Relaxed structures from a DFT study of these cases:
- a Si dangling bond (backed by three N) with added S near the interface of SiO2 on Si3N4
- a Si dangling bond (backed by three N) near the interface of SiO2 on Si3N4

They can include metastable forms and reference structures, such as a clean host or a free molecule. Learned potentials proposed many of the starting structures, and made any amorphous part.

A periodic cell (H10N81O75SSi97, charge +1, net moment 2 μB), relaxed in r2SCAN:
264
Lattice="11.3 0 0 0 11.3 0 0.0291 0.0511 25.4063" pbc="T T T"
O 6.307 10.141 0.134
Si 6.877 8.623 0.231
N 1.802 6.472 0.327
Si 3.213 9.731 0.296
O 10.51 10.587 0.305
O 8.992 5.897 0.376
N 10.722 7.866 0.421
Si 9.643 2.243 0.66
O 4.992 5.936 0.795
N 4.191 8.367 0.81
O 11.082 2.953 0.935
N 1.674 9.268 0.866
Si 1.154 2.019 1.047
Si 6.113 4.803 1.067
N 3.773 11.145 1.085
N 8.302 3.079 1.249
Si 3.479 3.828 1.311
Si 5.503 10.907 1.271
Si 10.021 6.614 1.392
N 6.257 1.038 1.6
O 2.553 2.542 1.673
N 5.088 3.515 1.72
N 9.27 0.864 1.831
N 6.64 7.969 1.832
Si 1.544 6.139 1.946
Si 10.63 11.117 1.86
Si 7.77 1.581 2.04
N 11.218 5.517 1.99
N 0.668 0.89 2.216
N 2.727 4.967 2.328
N 7.114 5.271 2.42
Si 5.034 8.413 2.365
Si 1.311 9.193 2.562
Si 5.518 2.155 2.714
Si 8.038 3.874 2.747
N 10.984 9.771 2.849
N 5.208 10.051 2.798
Si 7.407 6.911 2.923
N 9.158 7.082 2.918
H 10.272 9.051 2.919
Si 3.759 11.017 2.879
N 1.492 7.545 3.063
N 7.089 2.539 3.388
Si 10.989 4.632 3.435
H 3.688 6.832 3.454
N 2.383 10.185 3.505
N 4.308 1.265 3.629
N 0.877 3.441 3.743
N 9.477 3.887 3.705
N 4.44 7.465 3.688
Si 0.704 1.707 3.824
Si 2.392 4.247 3.84
H 9.685 1.558 3.873
N 10.46 1.324 4.471
N 11.184 6.003 4.645
Si 9.698 6.755 4.55
N 6.871 7.249 4.598
N 2.439 5.673 4.726
Si 1.373 6.929 4.709
N 1.949 1.147 4.903
N 3.434 3.52 4.987
Si 3.523 1.858 5.101
Si 1.893 10.715 5.09
H 7.404 2.405 5.197
Si 5.254 7.16 5.168
N 8.541 5.537 5.273
Si 9.048 3.913 5.404
N 0.332 10.396 5.673
Si 10.291 0.302 5.774
N 9.279 7.797 5.863
N 8.05 2.67 5.953
Si 3.311 4.976 5.96
N 4.874 5.644 6.038
Si 7.818 6.858 5.992
N 1.858 7.709 6.197
N 3.083 10.147 6.226
H 10.912 4.93 6.284
N 8.922 10.688 6.271
H 5.559 10.668 6.425
N 5.08 8.261 6.535
N 10.2 4.277 6.61
N 4.181 1.535 6.678
Si 3.362 8.526 6.778
Si 9.305 9.103 6.921
Si 4.287 11.133 6.969
N 10.75 0.861 7.296
N 2.273 5.174 7.362
N 7 6.559 7.43
Si 0.372 10.641 7.377
Si 5.792 5.268 7.462
Si 7.457 2.485 7.557
N 6.064 3.544 7.654
Si 1.826 6.804 7.728
N 7.69 9.172 7.737
Si 7.978 10.907 7.748
N 6.795 0.875 7.92
Si 6.327 8.148 7.876
N 10.764 9.299 7.962
N 1.641 0.214 8.147
Si 4.667 2.549 8.088
N 0.57 3.179 8.233
Si 10.24 3.806 8.247
N 3.17 7.693 8.307
Si 0.538 1.499 8.399
N 8.93 2.725 8.496
Si 1.96 4.079 8.629
N 4.219 10.848 8.696
N 3.249 3.078 8.873
N 4.896 5.546 8.87
N 0.576 6.952 8.927
Si 5.661 0.379 9.245
N 8.885 11.178 9.184
Si 0.237 8.612 9.316
Si 2.6 10.97 9.444
Si 4.286 7.027 9.451
N 5.59 8.175 9.467
Si 9.411 1.472 9.592
N 10.214 4.873 9.593
H 5.284 5.01 9.641
N 5.095 1.87 9.709
N 1.7 9.548 9.871
N 11.101 1.307 9.964
N 1.708 4.83 10.163
Si 0.259 5.76 10.205
H 9.528 4.585 10.283
N 6.474 10.657 10.295
Si 3.566 2.305 10.427
S 8.366 6.797 10.6
N 2.416 1 10.672
Si 8.058 11.186 10.682
N 10.914 8.692 10.906
Si 5.843 9.164 10.855
N 8.445 1.591 10.982
N 3.845 6.515 11.038
Si 0.653 0.879 11.385
Si 2.926 5.032 11.362
Si 1.179 9.224 11.479
N 3.67 3.488 11.711
N 11.171 6.255 11.833
Si 9.962 7.534 11.751
N 4.444 9.208 11.914
O 7.01 8.761 11.95
N 8.702 10.766 12.236
Si 3.757 7.66 12.329
N 0.949 10.694 12.28
N 2.029 8.022 12.411
Si 9.082 1.183 12.502
N 10.783 1.617 12.595
O 2.221 5.419 12.784
O 5.599 4.766 12.923
Si 1.145 6.622 12.948
Si 7.428 9.962 13.02
N 6.082 11.089 13.036
Si 4.533 3.558 13.263
N 9.592 8.172 13.294
Si 4.601 10.275 13.33
H 10.135 9.018 13.448
O 3.252 11.159 13.538
O 5.417 2.266 13.597
O 8.046 1.647 13.684
N 4.652 7.077 13.752
Si 1.692 10.765 13.816
Si 6.006 5.981 13.916
O 7.448 6.776 13.925
Si 6.508 1.165 13.973
Si 0.113 1.911 14.141
O 1.214 3.084 14.173
O 0.822 6.889 14.522
Si 8.416 7.961 14.53
O 0.887 0.573 14.634
O 3.606 3.764 14.619
O 1.515 9.434 14.681
N 7.575 9.467 14.661
N 4.847 9.568 14.905
O 10.263 2.229 15.206
O 6.173 5.17 15.322
Si 4.514 7.938 15.25
Si 2.253 3.296 15.418
O 6.388 0.548 15.483
Si 1.522 8.029 15.466
Si 6.286 10.206 15.649
O 3.044 7.636 15.832
O 9.149 7.79 15.955
O 2.435 1.872 16.229
O 5.634 7.42 16.329
O 1.523 4.359 16.454
Si 6.332 5.986 16.709
Si 10.242 2.01 16.805
O 10.509 5.795 16.817
O 0.808 8.246 16.888
O 8.751 1.554 17.151
Si 9.316 6.802 17.225
O 0.089 0.976 17.256
O 7.834 6.119 17.307
O 6.163 9.967 17.255
Si 1.695 0.905 17.363
Si 0.212 4.672 17.407
O 1.972 10.582 17.474
O 10.578 3.374 17.572
O 5.481 5.157 17.762
Si 1.216 9.266 18.098
O 4.69 2.803 18.355
Si 7.977 1.797 18.54
O 7.285 3.264 18.581
O 9.678 7.516 18.65
Si 5.835 10.78 18.628
O 6.837 0.713 18.716
O 2.264 1.59 18.722
Si 5.807 3.919 18.732
O 11.092 9.725 18.73
O 4.377 0.17 18.755
O 0.602 5.125 18.896
Si 3.832 1.657 19.117
O 2.091 8.409 19.192
Si 9.983 8.855 19.534
O 9.06 1.504 19.698
O 8.562 9.581 19.77
O 6.031 9.846 19.945
O 5.734 4.608 20.188
O 3.839 6.564 20.202
Si 0.74 4.983 20.498
Si 2.509 7.474 20.471
O 3.934 2.125 20.661
O 1.834 3.811 20.723
O 1.321 6.447 20.94
Si 7.375 9.848 20.856
O 10.616 8.749 21.04
Si 4.835 5.611 21.08
Si 8.97 0.997 21.232
O 10.653 4.556 21.29
Si 3.134 3.247 21.501
O 7.672 11.33 21.496
O 10.245 0.073 21.602
O 2.893 8.461 21.713
O 8.953 2.415 22.027
O 3.979 4.553 21.974
O 5.795 6.531 21.979
O 7.28 8.713 22.015
Si 10.843 9.965 22.117
Si 10.04 3.551 22.447
O 1.12 10.273 22.365
O 2.663 2.452 22.806
Si 6.817 7.401 22.865
Si 2.191 9.211 22.947
O 11.276 2.669 22.986
O 8.1 6.487 23.279
O 10.126 9.459 23.478
Si 1.401 2.923 23.66
O 9.337 4.318 23.705
O 1.442 4.606 23.743
O 1.274 8.148 23.776
O 3.678 6.546 23.991
O 3.224 9.825 24.055
Si 8.332 5.359 24.429
N 6.117 7.78 24.391
Si 2.54 5.497 24.554
H 9.563 1.776 24.708
O 1.495 1.869 24.897
O 6.914 4.769 25.013
Si 4.701 7.169 25.119
Si 9.963 9.266 25.063
O 3.363 4.238 25.172
Si 1.078 7.99 25.364
O 8.45 8.885 25.36

A periodic cell (H10N81O75SSi97, charge -1), relaxed in r2SCAN:
264
Lattice="11.3 0 0 0 11.3 0 0.0291 0.0511 25.4063" pbc="T T T"
O 6.301 10.143 0.133
Si 6.87 8.623 0.242
N 1.794 6.47 0.337
Si 3.212 9.729 0.306
O 10.503 10.588 0.31
O 8.996 5.904 0.364
N 10.715 7.861 0.418
Si 9.628 2.251 0.676
O 4.991 5.925 0.784
N 4.186 8.365 0.812
O 11.083 2.944 0.918
N 1.671 9.267 0.867
Si 1.152 2.011 1.046
Si 6.123 4.803 1.078
N 3.775 11.147 1.081
N 8.301 3.1 1.275
Si 3.475 3.828 1.316
Si 5.507 10.913 1.277
Si 10.008 6.615 1.412
N 6.263 1.044 1.602
O 2.559 2.531 1.652
N 5.086 3.514 1.713
N 9.258 0.866 1.811
N 6.63 7.965 1.825
Si 10.618 11.125 1.877
N 11.204 5.502 1.99
Si 1.526 6.129 1.96
Si 7.772 1.599 2.064
N 0.675 0.879 2.205
N 2.713 4.956 2.329
N 7.11 5.284 2.422
Si 5.032 8.414 2.378
Si 1.304 9.188 2.57
Si 5.515 2.159 2.718
Si 8.039 3.895 2.793
N 10.979 9.765 2.84
N 5.208 10.057 2.794
N 9.152 7.105 2.9
Si 3.756 11.02 2.883
Si 7.396 6.925 2.957
H 10.266 9.054 2.96
N 1.477 7.538 3.067
N 7.073 2.551 3.396
Si 10.981 4.611 3.449
H 3.619 6.894 3.476
N 2.385 10.178 3.499
N 4.306 1.267 3.625
N 0.88 3.417 3.729
N 9.492 3.84 3.722
N 4.41 7.482 3.689
Si 0.708 1.686 3.83
Si 2.385 4.237 3.85
H 9.72 1.84 4.104
N 10.467 1.255 4.442
Si 9.66 6.712 4.547
N 11.165 5.989 4.629
N 6.828 7.368 4.58
N 2.422 5.664 4.726
Si 1.345 6.914 4.726
N 1.962 1.129 4.896
N 3.433 3.517 4.99
Si 3.526 1.854 5.114
N 8.447 5.542 5.122
Si 1.9 10.7 5.097
H 7.391 2.465 5.201
Si 5.245 7.199 5.171
Si 9.035 4.001 5.451
N 0.338 10.373 5.66
Si 10.295 0.277 5.78
N 8.057 2.697 5.944
Si 7.788 6.836 5.931
N 9.269 7.769 5.853
Si 3.306 4.982 5.967
N 4.869 5.65 6.024
N 1.845 7.694 6.207
N 3.09 10.13 6.219
H 10.891 4.938 6.35
N 8.927 10.661 6.269
H 5.564 10.667 6.399
N 10.212 4.237 6.62
N 5.063 8.264 6.558
N 4.186 1.524 6.681
Si 3.354 8.509 6.796
Si 9.292 9.063 6.92
Si 4.297 11.117 6.965
N 10.765 0.816 7.302
N 2.274 5.161 7.369
Si 5.796 5.264 7.447
N 6.996 6.548 7.393
Si 0.371 10.595 7.375
Si 7.484 2.472 7.547
N 6.08 3.535 7.653
Si 1.808 6.785 7.75
N 7.678 9.162 7.724
Si 7.985 10.886 7.745
N 6.8 0.857 7.914
Si 6.33 8.126 7.882
N 10.762 9.261 7.958
N 1.653 0.155 8.141
Si 4.699 2.538 8.097
N 0.649 3.095 8.223
Si 10.31 3.726 8.218
N 3.154 7.679 8.316
Si 0.562 1.445 8.407
N 8.956 2.665 8.462
Si 1.976 4.044 8.632
N 4.233 10.834 8.691
N 3.3 3.09 8.885
N 4.907 5.549 8.863
N 0.579 6.939 8.952
Si 5.679 0.354 9.245
N 8.889 11.15 9.183
Si 0.219 8.584 9.336
Si 4.283 7.023 9.448
Si 2.612 10.937 9.445
N 5.572 8.178 9.467
Si 9.414 1.453 9.588
N 10.314 4.703 9.585
H 5.33 5.038 9.633
N 5.117 1.844 9.72
H 9.408 5.124 9.844
N 1.711 9.53 9.889
N 11.101 1.246 9.965
N 1.726 4.811 10.16
Si 0.24 5.701 10.204
N 6.483 10.631 10.308
Si 3.586 2.296 10.423
S 8.407 6.88 10.471
N 2.428 0.991 10.662
Si 8.072 11.152 10.678
N 10.922 8.695 10.928
Si 5.856 9.135 10.87
N 8.439 1.564 10.974
N 3.844 6.516 11.042
Si 0.66 0.862 11.374
Si 2.925 5.029 11.356
Si 1.172 9.214 11.487
N 3.68 3.481 11.719
Si 9.895 7.499 11.678
N 11.175 6.249 11.824
N 4.423 9.22 11.911
O 6.934 8.778 12.053
Si 3.744 7.668 12.324
N 0.959 10.694 12.291
N 8.698 10.759 12.251
N 2.028 8.027 12.442
Si 9.075 1.177 12.491
N 10.779 1.604 12.596
O 2.229 5.421 12.786
O 5.602 4.777 12.924
Si 1.128 6.615 12.928
Si 7.416 9.982 13.037
N 6.072 11.117 13.061
Si 4.536 3.572 13.258
N 9.6 8.145 13.278
Si 4.599 10.28 13.323
H 10.163 8.98 13.411
O 5.427 2.298 13.645
O 3.253 11.162 13.569
O 8.051 1.651 13.69
N 4.653 7.084 13.754
Si 1.689 10.765 13.819
Si 6.011 5.997 13.906
Si 6.511 1.183 13.988
O 7.447 6.787 13.974
Si 0.109 1.905 14.128
O 1.206 3.084 14.173
O 0.827 6.875 14.523
Si 8.44 7.982 14.509
O 0.892 0.58 14.648
O 3.602 3.777 14.622
O 1.498 9.447 14.707
N 7.596 9.491 14.683
N 4.857 9.575 14.91
O 10.27 2.235 15.211
Si 4.516 7.946 15.244
O 6.154 5.176 15.321
Si 2.251 3.304 15.404
Si 1.52 8.023 15.45
O 6.398 0.563 15.506
Si 6.298 10.216 15.643
O 3.046 7.652 15.834
O 9.157 7.814 15.959
O 2.438 1.885 16.234
O 5.619 7.427 16.348
O 1.518 4.359 16.455
Si 6.329 5.997 16.696
Si 10.248 2.015 16.802
O 10.5 5.797 16.817
O 0.816 8.233 16.889
O 8.757 1.555 17.157
Si 9.311 6.816 17.21
O 0.091 0.983 17.27
O 7.832 6.129 17.301
O 6.172 9.975 17.259
Si 1.698 0.91 17.354
Si 0.207 4.677 17.398
O 1.972 10.586 17.477
O 10.575 3.378 17.579
O 5.495 5.162 17.766
Si 1.219 9.262 18.085
O 4.702 2.807 18.36
Si 7.986 1.798 18.544
O 7.297 3.266 18.595
Si 5.843 10.784 18.623
O 6.841 0.72 18.732
O 2.271 1.589 18.719
Si 5.819 3.926 18.732
O 9.674 7.515 18.65
O 11.096 9.72 18.728
O 4.385 0.175 18.759
O 0.6 5.131 18.889
Si 3.837 1.661 19.114
O 2.093 8.415 19.194
Si 9.985 8.852 19.53
O 9.07 1.498 19.701
O 8.566 9.585 19.77
O 6.035 9.853 19.946
O 5.739 4.613 20.19
O 3.836 6.565 20.197
Si 0.738 4.986 20.489
Si 2.508 7.478 20.47
O 3.932 2.13 20.659
O 1.836 3.817 20.712
O 1.318 6.45 20.935
Si 7.379 9.848 20.857
O 10.613 8.747 21.04
Si 4.836 5.617 21.078
Si 8.98 0.995 21.235
O 10.652 4.557 21.279
Si 3.131 3.252 21.498
O 7.678 11.33 21.498
O 10.252 0.069 21.605
O 2.893 8.457 21.717
O 8.958 2.415 22.023
O 3.98 4.556 21.967
O 5.79 6.543 21.972
O 7.28 8.714 22.012
Si 10.844 9.957 22.126
Si 10.042 3.557 22.447
O 1.123 10.262 22.362
O 2.659 2.458 22.8
Si 6.811 7.406 22.874
O 11.283 2.678 22.975
Si 2.192 9.201 22.959
O 8.091 6.485 23.272
O 10.13 9.457 23.484
Si 1.401 2.931 23.668
O 9.334 4.33 23.689
O 1.442 4.614 23.737
O 1.273 8.14 23.781
O 3.671 6.547 23.995
O 3.223 9.823 24.058
Si 8.329 5.363 24.434
N 6.108 7.786 24.389
Si 2.534 5.502 24.569
H 9.532 1.817 24.71
O 1.495 1.866 24.889
O 6.913 4.767 25.008
Si 4.697 7.169 25.129
Si 9.96 9.266 25.077
O 3.352 4.236 25.171
O 8.44 8.884 25.337
Si 1.071 7.987 25.376

A periodic cell (H10N81O75SSi97, charge +1), relaxed in r2SCAN:
264
Lattice="11.3 0 0 0 11.3 0 0.0291 0.0511 25.4063" pbc="T T T"
O 6.275 10.16 0.122
Si 6.843 8.639 0.212
O 8.977 5.902 0.34
N 1.775 6.491 0.324
Si 3.187 9.751 0.299
O 10.471 10.598 0.329
N 10.693 7.88 0.416
Si 9.613 2.256 0.696
O 4.977 5.933 0.761
N 4.16 8.378 0.786
O 11.062 2.957 0.942
N 1.649 9.287 0.878
Si 1.132 2.027 1.053
Si 6.102 4.801 1.052
N 3.751 11.162 1.09
N 8.275 3.095 1.281
Si 3.455 3.842 1.308
Si 5.487 10.923 1.273
Si 9.985 6.617 1.38
N 6.246 1.046 1.618
O 2.536 2.551 1.665
N 5.063 3.519 1.705
N 6.599 7.974 1.798
N 9.253 0.881 1.871
Si 1.506 6.144 1.942
Si 10.604 11.13 1.888
N 11.188 5.516 1.974
Si 7.753 1.6 2.081
N 0.655 0.896 2.228
N 2.703 4.983 2.325
Si 5.002 8.422 2.344
N 7.085 5.279 2.404
Si 1.288 9.203 2.577
Si 5.495 2.172 2.714
Si 8.018 3.898 2.79
N 5.186 10.057 2.79
Si 7.356 6.921 2.906
N 9.113 7.088 2.869
N 10.967 9.784 2.874
Si 3.74 11.025 2.882
H 10.257 9.062 2.953
N 1.449 7.55 3.065
N 7.049 2.561 3.411
Si 10.967 4.611 3.417
H 3.549 6.926 3.409
N 2.376 10.182 3.528
N 4.283 1.276 3.632
N 4.354 7.482 3.643
N 0.873 3.435 3.728
N 9.487 3.842 3.708
Si 0.705 1.708 3.84
Si 2.369 4.263 3.836
H 9.683 1.602 4.116
Si 9.624 6.699 4.497
N 6.758 7.315 4.543
N 10.522 1.28 4.57
N 11.133 5.993 4.621
N 2.389 5.683 4.736
Si 1.3 6.922 4.707
N 1.94 1.132 4.932
N 3.401 3.53 4.988
Si 3.504 1.872 5.1
Si 5.168 7.171 5.113
Si 1.894 10.704 5.117
H 7.422 2.489 5.163
N 8.461 5.516 5.16
Si 9.089 3.982 5.442
N 9.166 7.814 5.722
N 0.379 10.274 5.75
Si 10.421 0.245 5.867
N 8.084 2.702 5.925
Si 7.737 6.817 5.867
Si 3.264 4.981 5.964
N 4.83 5.644 6.008
N 1.779 7.701 6.219
H 10.973 4.875 6.35
N 3.051 10.183 6.299
H 5.565 10.689 6.346
N 8.948 10.754 6.264
N 4.951 8.24 6.526
N 10.29 4.178 6.627
N 4.174 1.562 6.688
Si 3.259 8.531 6.811
Si 9.162 9.099 6.759
Si 4.317 11.157 6.94
N 10.951 0.643 7.425
N 2.222 5.157 7.376
Si 5.782 5.29 7.409
N 6.962 6.594 7.358
Si 7.515 2.5 7.506
Si 0.378 10.345 7.501
N 6.118 3.576 7.648
N 7.576 9.226 7.607
Si 1.71 6.776 7.739
Si 7.986 10.922 7.715
Si 6.245 8.164 7.761
N 6.827 0.906 7.89
N 10.553 9.099 7.875
Si 4.733 2.585 8.076
Si 10.393 3.596 8.2
N 0.731 2.922 8.28
N 9.003 2.593 8.425
N 3.003 7.739 8.374
Si 0.656 1.243 8.609
Si 1.981 4.006 8.618
N 1.52 10.94 8.678
N 4.316 10.94 8.667
N 4.87 5.588 8.809
N 3.371 3.166 8.895
N 0.395 6.758 8.864
Si 5.745 0.457 9.208
Si 10.722 8.121 9.224
N 8.883 11.124 9.178
Si 4.21 7.037 9.397
N 5.52 8.189 9.378
Si 9.412 1.426 9.6
H 5.226 5.04 9.584
N 5.176 1.919 9.734
N 10.306 4.53 9.655
Si 2.901 10.988 9.677
H 9.357 4.735 9.937
N 11.059 1.235 10.071
S 8.844 7.456 10.087
N 1.713 4.783 10.165
Si 0.207 5.597 10.214
N 6.465 10.664 10.269
Si 3.644 2.384 10.43
N 2.442 1.132 10.668
N 11.294 8.759 10.736
Si 5.781 9.187 10.708
Si 8.055 11.143 10.657
N 3.009 9.638 10.796
N 8.415 1.543 10.974
N 3.826 6.501 11.007
Si 2.913 5.017 11.349
Si 0.614 0.879 11.461
Si 1.454 9.222 11.507
N 3.72 3.531 11.735
Si 10.189 7.734 11.685
N 4.191 9.293 11.691
N 11.176 6.292 11.823
O 6.69 8.763 12.002
N 8.6 10.711 12.235
Si 3.743 7.573 12.326
N 0.898 10.667 12.285
Si 9.03 1.145 12.499
N 2.071 7.982 12.548
N 10.717 1.589 12.652
O 2.223 5.404 12.789
O 5.644 4.794 12.915
Si 1.129 6.584 12.983
Si 7.27 9.968 12.985
N 5.966 11.141 13.019
N 9.691 8.306 13.218
Si 4.547 3.616 13.284
H 10.04 9.258 13.314
Si 4.491 10.371 13.371
O 3.131 11.196 13.565
O 8.013 1.613 13.693
O 5.412 2.322 13.669
N 4.744 7.139 13.681
Si 6.109 6.028 13.848
O 7.561 6.796 13.771
Si 1.567 10.764 13.855
Si 6.47 1.183 13.99
O 1.232 3.042 14.136
Si 0.061 1.935 14.173
Si 8.484 8.003 14.43
O 0.758 6.846 14.546
O 3.596 3.822 14.629
N 7.518 9.443 14.607
O 0.768 0.56 14.683
O 1.42 9.429 14.709
N 4.79 9.588 14.878
O 10.258 2.354 15.248
Si 4.491 7.941 15.204
O 6.273 5.261 15.269
Si 2.242 3.299 15.403
O 6.367 0.523 15.479
Si 1.472 8.004 15.46
Si 6.262 10.186 15.641
O 3.015 7.594 15.716
O 9.183 7.791 15.865
O 2.43 1.866 16.199
O 5.595 7.448 16.297
O 1.474 4.34 16.433
Si 6.338 6.034 16.686
Si 10.229 2.061 16.839
O 10.482 5.796 16.804
O 0.833 8.218 16.914
O 8.736 1.577 17.135
Si 9.321 6.848 17.186
O 6.117 9.948 17.238
O 0.076 1.015 17.254
O 7.819 6.218 17.304
Si 1.682 0.919 17.351
Si 0.191 4.689 17.419
O 1.954 10.594 17.446
O 10.553 3.401 17.65
O 5.481 5.144 17.677
Si 1.212 9.282 18.103
O 4.667 2.817 18.332
Si 7.952 1.802 18.525
O 7.261 3.269 18.563
O 9.685 7.573 18.597
Si 5.809 10.782 18.615
O 4.357 0.182 18.739
O 6.816 0.709 18.658
O 2.251 1.607 18.703
Si 5.787 3.935 18.696
O 11.087 9.759 18.714
O 0.616 5.179 18.883
Si 3.817 1.672 19.108
O 2.087 8.448 19.206
Si 9.972 8.892 19.52
O 9.032 1.499 19.677
O 8.542 9.602 19.744
O 6.015 9.854 19.928
O 5.71 4.656 20.129
O 3.814 6.587 20.188
Si 0.735 5.009 20.491
Si 2.494 7.502 20.485
O 3.919 2.139 20.648
O 1.834 3.839 20.698
Si 7.36 9.859 20.844
O 1.304 6.475 20.944
O 10.594 8.772 21.026
Si 4.818 5.635 21.058
Si 8.952 1.009 21.219
O 10.646 4.567 21.263
O 7.647 0.046 21.474
Si 3.121 3.264 21.494
O 10.224 0.084 21.584
O 2.884 8.482 21.724
O 3.985 4.561 21.95
O 5.78 6.555 21.947
O 8.94 2.433 21.994
O 7.271 8.724 21.995
Si 10.825 9.982 22.118
O 1.104 10.288 22.343
Si 10.03 3.565 22.429
O 2.642 2.473 22.795
Si 6.796 7.415 22.853
O 11.264 2.68 22.964
Si 2.171 9.237 22.954
O 8.072 6.491 23.255
O 10.115 9.489 23.481
Si 1.38 2.94 23.661
O 9.319 4.332 23.672
O 1.417 4.625 23.726
O 1.253 8.178 23.781
O 3.647 6.555 23.976
O 3.193 9.866 24.056
Si 8.309 5.362 24.408
N 6.084 7.8 24.364
Si 2.508 5.515 24.554
H 9.527 1.795 24.739
O 1.47 1.887 24.895
O 6.898 4.761 24.991
Si 4.676 7.177 25.104
Si 9.935 9.282 25.07
O 3.32 4.249 25.167
O 8.415 8.896 25.323
Si 1.05 8.011 25.372
